Relaxed surfaces of CsC7Bi3 (Pc)

Miller indices refer to the conventional cell with roughly a = 6.5 Å, b = 12.8 Å, c = 13.0 Å, beta = 120.2°. A slab's termination, or an adsorbate's site, needn't be the most stable one. Unless it was free, the lattice is the bulk crystal's, which may come from another functional.

A (20-3) slab (48 Bi, 112 C and 16 Cs atoms), relaxed in r2SCAN+rVV10 with the first 64 atoms held:
176
Lattice="12.7513 0 0 0 23.4589 0 0 0 28.9143" pbc="T T F"
Bi 2.933 9.333 12.211
C 6.398 19.761 12.231
C 6.324 18.342 12.307
C 6.32 14.085 12.531
C 6.271 15.504 12.456
Bi 0.831 5.427 12.726
C 6.467 11.252 12.68
Cs 2.942 17.098 12.703
C 6.488 9.831 12.757
Bi 10.633 5.808 12.864
C 6.374 6.996 12.906
C 6.301 5.579 12.982
C 6.299 2.742 13.13
C 6.366 1.322 13.208
Cs 9.479 18.996 13.289
C 6.451 20.528 13.431
C 6.475 21.947 13.356
Bi 12.695 14.044 13.491
Bi 12.709 2.288 13.573
C 6.32 17.692 13.581
Bi 9.81 14.781 13.711
C 6.281 16.272 13.656
Bi 9.818 3.012 13.783
C 6.353 13.439 13.803
C 6.427 12.02 13.879
C 6.48 9.182 14.028
C 6.431 7.763 14.104
C 6.264 3.51 14.329
C 6.284 4.931 14.253
Cs 9.809 10.776 14.275
Bi 11.92 22.564 14.298
Bi 2.118 22.945 14.436
C 6.377 0.674 14.478
C 6.451 22.716 14.554
C 6.453 19.879 14.703
C 6.385 18.459 14.78
Cs 3.272 12.675 14.862
C 6.277 15.625 14.928
C 6.3 14.206 15.003
Bi 0.056 7.722 15.063
Bi 0.043 19.425 15.145
C 6.47 9.951 15.228
C 6.431 11.371 15.153
Bi 2.941 8.46 15.283
C 6.398 7.118 15.375
Bi 2.933 20.149 15.355
C 6.324 5.699 15.451
C 6.271 2.861 15.601
C 6.32 1.442 15.676
Cs 2.942 4.455 15.847
C 6.467 22.068 15.825
Bi 0.831 16.243 15.87
C 6.488 20.647 15.901
Bi 10.633 16.624 16.008
C 6.301 16.395 16.126
C 6.374 17.812 16.05
C 6.299 13.557 16.275
Cs 9.479 6.353 16.434
C 6.366 12.138 16.352
C 6.475 9.304 16.501
Bi 12.695 1.401 16.635
C 6.451 7.885 16.575
C 6.32 5.049 16.725
Bi 12.709 13.103 16.717
Cs 3.317 14.389 7.88
Cs 8.684 6.219 8.046
C 6.621 1.183 8.377
C 6.442 2.405 8.367
C 6.805 21.594 8.548
C 6.69 20.359 8.623
Bi 0.02 9.636 8.735
C 6.175 17.347 8.746
Bi 0.235 21.242 8.731
Bi 2.87 10.434 8.779
C 6.033 16.091 8.801
C 6.163 11.85 9.035
C 6.073 13.114 8.954
Cs 3.065 6.441 9.201
C 6.211 8.851 9.21
Bi 0.63 18.286 9.232
Bi 3.072 21.954 9.169
C 6.179 4.749 9.281
C 6.146 7.595 9.281
C 6.303 3.373 9.381
Bi 10.384 18.292 9.487
C 6.652 0.416 9.555
C 6.72 22.481 9.63
C 6.302 18.214 9.841
C 6.509 19.595 9.777
C 6.123 15.359 10.005
C 6.167 13.963 10.078
C 6.318 11.117 10.223
Bi 12.747 3.207 10.332
C 6.351 9.722 10.302
C 6.208 5.434 10.512
C 6.237 6.851 10.474
Bi 12.736 14.884 10.513
Bi 9.834 15.629 10.637
C 6.517 1.217 10.741
C 6.377 2.637 10.662
Cs 10.091 23.255 10.674
Bi 9.911 3.733 10.772
Bi 12.156 11.844 10.89
C 6.616 21.816 10.898
C 6.524 20.398 10.966
C 6.254 17.566 11.115
Bi 2.36 12.134 11.22
C 6.204 16.149 11.192
Cs 3.207 1.727 11.302
C 6.303 13.312 11.341
C 6.379 11.898 11.414
C 6.37 7.643 11.644
C 6.434 9.059 11.564
Bi 0.091 20.115 11.578
Bi 0.115 8.426 11.654
C 6.259 4.803 11.791
C 6.297 3.39 11.862
C 6.484 0.558 12.013
Bi 2.973 21.094 12.022
C 6.53 22.595 12.089
C 6.303 3.628 16.802
C 6.385 0.797 16.945
C 6.451 22.843 17.014
Bi 9.806 13.788 17.181
C 6.442 18.579 17.245
C 6.469 19.996 17.163
Bi 9.818 1.616 17.418
C 6.307 15.751 17.397
Cs 9.629 20.975 17.371
C 6.286 14.332 17.469
C 6.415 11.496 17.617
C 6.488 10.083 17.69
C 6.499 7.245 17.842
Bi 2.555 10.17 17.786
Bi 12.318 10.216 17.794
C 6.443 5.827 17.916
C 6.422 1.549 18.149
C 6.38 2.974 18.075
Bi 0.106 6.546 18.141
Bi 0.069 18.61 18.184
C 6.498 20.797 18.334
C 6.503 22.21 18.294
Cs 3.382 0.224 18.468
C 6.466 17.927 18.518
Bi 2.904 7.327 18.6
C 6.398 16.523 18.595
Bi 2.875 19.646 18.551
C 6.349 13.674 18.733
C 6.416 12.28 18.805
Bi 0.743 3.675 18.899
C 6.624 8.045 19.024
C 6.581 9.442 18.96
Bi 12.517 22.445 19.14
C 6.537 5.168 19.184
C 6.491 3.776 19.259
C 6.549 0.81 19.426
Cs 3.11 15.648 19.429
C 6.565 20.043 19.506
C 6.577 22.886 19.52
C 6.567 18.792 19.633
Bi 10.638 3.489 19.67
Bi 0.173 12.517 19.728
C 6.435 15.8 19.817
C 6.404 14.52 19.86
C 6.544 11.554 20.002
C 6.64 10.288 20.093
Bi 10.056 13.27 20.124
C 6.765 7.3 20.212
Bi 10.201 0.559 20.295
C 6.703 6.05 20.258
C 6.629 1.782 20.439
C 6.612 3.017 20.435
Cs 9.352 17.039 20.364
Cs 9.579 9.363 20.793
Bi 11.856 20.037 20.949
Bi 1.766 21.221 21.057
